Relaxed structures: R-3c FeBO3(10-11) on R-3c Al2O3(01-12)

2 cells of FeBO3(10-11) on 2 of Al2O3(01-12), with [1-210] along [2-1-10]; the film is strained by +2.9% and +2.8% in the plane and −1.4% along its normal. The learned potential PET-MAD placed the film on the substrate, for up to three pairs of terminations. DFT then relaxed up to 6 Å on each side of the interface, with the rest of the substrate held and the rest of the film rigid, and the same atoms of each slab alone.

The interface (40 Al, 18 B, 18 Fe and 114 O atoms), relaxed in r2SCAN+rVV10:
190
Lattice="4.7491 0 0 0 10.229 0 0 0 48" pbc="T T F"
O 3.141 1.017 6.726
O 3.983 3.575 6.727
O 3.141 6.132 6.726
O 3.983 8.689 6.727
Al 4.614 0.123 7.134
Al 2.51 2.68 7.134
Al 4.614 5.237 7.134
Al 2.51 7.795 7.134
O 0.93 1.597 7.64
O 1.445 4.154 7.64
O 0.93 6.712 7.64
O 1.445 9.268 7.64
Al 2.357 0.474 8.415
Al 0.019 3.032 8.416
Al 2.357 5.589 8.415
Al 0.019 8.146 8.416
O 3.11 2.291 8.865
O 4.014 4.849 8.866
O 3.11 7.406 8.865
O 4.014 9.964 8.866
O 1.638 0.562 10.142
O 0.736 3.118 10.142
O 1.638 5.676 10.142
O 0.736 8.232 10.142
Al 2.376 2.348 10.527
Al 4.748 4.905 10.528
Al 2.376 7.463 10.527
Al 4.748 10.02 10.528
O 3.829 1.233 11.235
O 3.295 3.791 11.235
O 3.829 6.348 11.235
O 3.295 8.905 11.235
Al 2.375 0.119 11.943
Al 0 2.676 11.943
Al 2.375 5.233 11.943
Al 0 7.79 11.943
O 1.647 1.909 12.299
O 0.727 4.466 12.299
O 1.647 7.023 12.299
O 0.727 9.58 12.299
O 3.102 0.206 13.644
O 4.022 2.763 13.644
O 3.102 5.32 13.644
O 4.022 7.878 13.644
Al 2.375 1.996 13.999
Al 0 4.553 13.999
Al 2.375 7.11 13.999
Al 0 9.668 13.999
O 0.92 0.881 14.707
O 1.454 3.438 14.707
O 0.92 5.995 14.707
O 1.454 8.553 14.707
Al 0 2.323 15.415
Al 2.375 4.881 15.415
Al 0 7.438 15.415
Al 2.375 9.995 15.415
O 3.102 1.556 15.77
O 4.022 4.114 15.77
O 3.102 6.671 15.77
O 4.022 9.228 15.77
O 0.727 2.411 17.116
O 1.647 4.968 17.116
O 0.727 7.525 17.116
O 1.647 10.082 17.116
Al 2.375 1.643 17.471
Al 0 4.201 17.471
Al 2.375 6.758 17.471
Al 0 9.315 17.471
O 3.827 0.528 18.167
O 3.291 3.087 18.167
O 3.83 5.642 18.171
O 3.301 8.199 18.176
Al 4.745 1.967 18.874
Al 2.369 4.534 18.872
Al 0.006 7.081 18.899
Al 2.378 9.637 18.883
O 1.635 1.199 19.257
O 0.722 3.767 19.254
O 1.656 6.322 19.267
O 0.741 8.869 19.273
O 3.996 2.044 20.545
O 3.071 4.589 20.555
O 4.058 7.129 20.587
O 3.114 9.716 20.556
Al 4.723 3.887 20.939
Al 2.362 1.259 20.969
Al 2.414 6.391 20.987
Al 0.025 8.94 20.989
O 1.41 2.682 21.687
O 0.945 5.288 21.747
O 0.952 0.159 21.755
O 1.518 7.828 21.788
Al 4.65 1.631 22.243
Al 2.337 4.13 22.303
Al 2.526 9.326 22.332
Al 0.001 6.826 22.459
O 4.007 3.376 22.634
O 4.04 8.491 22.644
O 3.156 0.799 22.706
O 3.228 5.795 22.73
O 2.022 3.992 24.116
Fe 3.976 4.697 24.244
O 0.24 6.608 24.353
O 2.835 7.774 24.918
O 0.12 3.084 25.101
B 1.499 3.258 25.142
B 4.142 7.504 25.119
O 0.787 0.548 25.859
O 3.273 5.424 25.934
Fe 1.692 6.785 26.021
Fe 4.02 1.629 26.175
O 2.277 2.829 26.195
O 0.069 7.959 26.232
O 2.946 0.071 26.844
B 1.547 0.127 26.899
O 0.676 5.144 26.937
B 4.044 5.143 27.029
O 2.364 7.552 27.742
O 4.701 2.479 27.778
Fe 1.663 3.671 27.941
Fe 4.007 8.813 27.869
O 0.923 9.999 28.106
O 3.352 4.848 28.183
O 2.606 2.103 28.874
B 3.988 2.134 28.908
O 0.243 7.221 28.862
B 1.626 7.242 28.876
O 0.968 4.465 29.638
O 3.343 9.579 29.638
Fe 1.647 0.581 29.834
Fe 4.021 5.696 29.834
O 4.7 1.809 30.029
O 2.325 6.923 30.029
B 1.675 4.144 30.782
O 3.063 4.144 30.784
O 0.689 9.259 30.784
B 4.049 9.258 30.782
O 2.326 1.357 31.536
O 4.7 6.471 31.536
Fe 4.02 2.588 31.732
Fe 1.646 7.703 31.732
O 0.968 3.815 31.926
O 3.343 8.93 31.926
O 0.231 1.036 32.681
B 1.619 1.034 32.68
B 3.993 6.149 32.68
O 2.605 6.151 32.681
O 3.343 3.365 33.433
O 0.968 8.479 33.433
Fe 1.647 4.596 33.629
Fe 4.021 9.71 33.629
O 2.325 0.709 33.824
O 4.7 5.823 33.824
O 0.689 3.044 34.58
B 4.049 3.043 34.578
B 1.675 8.158 34.578
O 3.063 8.159 34.58
O 4.7 0.257 35.332
O 2.326 5.371 35.332
Fe 1.646 1.488 35.528
Fe 4.02 6.603 35.528
O 3.343 2.715 35.722
O 0.968 7.83 35.722
B 1.617 5.015 36.441
O 0.229 5.068 36.496
O 2.599 10.174 36.492
B 3.988 10.152 36.467
O 0.957 2.35 37.051
O 3.288 7.376 37.25
Fe 4.028 3.505 37.385
Fe 1.612 8.584 37.495
O 2.337 4.638 37.565
O 4.707 9.829 37.613
B 1.63 2.028 38.192
O 3.019 2.022 38.323
B 3.916 6.988 38.454
O 0.583 7.064 38.502
Fe 1.668 5.5 39.125
O 2.36 9.487 39.147
O 0.799 1.793 39.238
O 0.037 4.344 39.19
Fe 3.958 0.381 39.266
O 3.17 6.529 39.486
B 1.654 10.075 40.211
B 4.116 3.873 40.343
O 2.71 3.952 40.367
O 0.367 9.838 40.486
Fe 1.617 2.472 40.806
O 2.482 0.805 40.882
O 0.059 3.287 41.356

The strained slab of R-3c FeBO3(10-11) alone (18 B, 18 Fe and 54 O atoms), relaxed in r2SCAN+rVV10:
90
Lattice="4.7491 0 0 0 10.229 0 0 0 30.72" pbc="T T F"
O 2.377 3.965 6.684
Fe 4.018 4.747 7.146
O 0.128 6.464 7.127
O 2.795 7.689 7.527
O 0.307 3.206 7.633
B 1.714 3.326 7.686
B 4.09 7.435 7.789
O 0.834 0.638 8.548
O 3.185 5.441 8.739
Fe 1.624 6.83 8.694
Fe 4.092 1.716 8.831
O 2.388 2.871 8.818
O 0.02 8.004 8.866
O 2.994 0.139 9.517
B 1.595 0.198 9.579
O 0.633 5.175 9.658
B 4.012 5.179 9.795
O 2.359 7.607 10.413
O 4.733 2.536 10.457
Fe 4.02 8.865 10.529
Fe 1.671 3.707 10.612
O 0.954 10.052 10.772
O 3.34 4.853 10.939
O 2.63 2.147 11.538
O 0.255 7.27 11.54
B 4.009 2.18 11.585
B 1.64 7.291 11.555
O 0.985 4.507 12.317
O 3.36 9.621 12.317
Fe 1.664 0.623 12.513
Fe 4.038 5.738 12.513
O 4.716 1.851 12.708
O 2.342 6.965 12.708
B 1.692 4.186 13.462
O 3.08 4.186 13.463
O 0.706 9.301 13.463
B 4.066 9.3 13.462
O 2.343 1.399 14.215
O 4.717 6.513 14.215
Fe 4.037 2.63 14.411
Fe 1.663 7.745 14.411
O 0.985 3.857 14.605
O 3.36 8.972 14.605
O 0.247 1.078 15.361
B 1.636 1.076 15.36
O 2.622 6.192 15.361
B 4.01 6.191 15.36
O 3.36 3.407 16.113
O 0.985 8.521 16.113
Fe 1.664 4.638 16.309
Fe 4.038 9.752 16.309
O 2.342 0.751 16.504
O 4.716 5.865 16.504
O 0.706 3.086 17.259
B 4.066 3.086 17.258
B 1.692 8.2 17.258
O 3.08 8.201 17.259
O 4.717 0.299 18.011
O 2.343 5.413 18.011
Fe 1.663 1.53 18.207
Fe 4.037 6.645 18.207
O 3.36 2.757 18.401
O 0.985 7.872 18.401
B 1.634 5.057 19.12
B 4.005 10.194 19.147
O 0.246 5.11 19.175
O 2.615 10.216 19.172
O 0.974 2.392 19.731
O 3.305 7.418 19.93
Fe 4.045 3.547 20.065
O 2.353 4.68 20.244
Fe 1.629 8.626 20.174
O 4.724 9.871 20.293
B 1.647 2.07 20.871
O 3.036 2.064 21.003
B 3.933 7.03 21.133
O 0.6 7.106 21.181
Fe 1.685 5.542 21.804
O 2.377 9.529 21.826
Fe 3.975 0.422 21.946
O 0.816 1.835 21.917
O 0.054 4.386 21.869
O 3.187 6.571 22.166
B 1.671 10.117 22.89
B 4.133 3.915 23.022
O 2.727 3.994 23.046
O 0.384 9.88 23.166
Fe 1.634 2.514 23.486
O 2.499 0.847 23.562
O 0.076 3.329 24.035
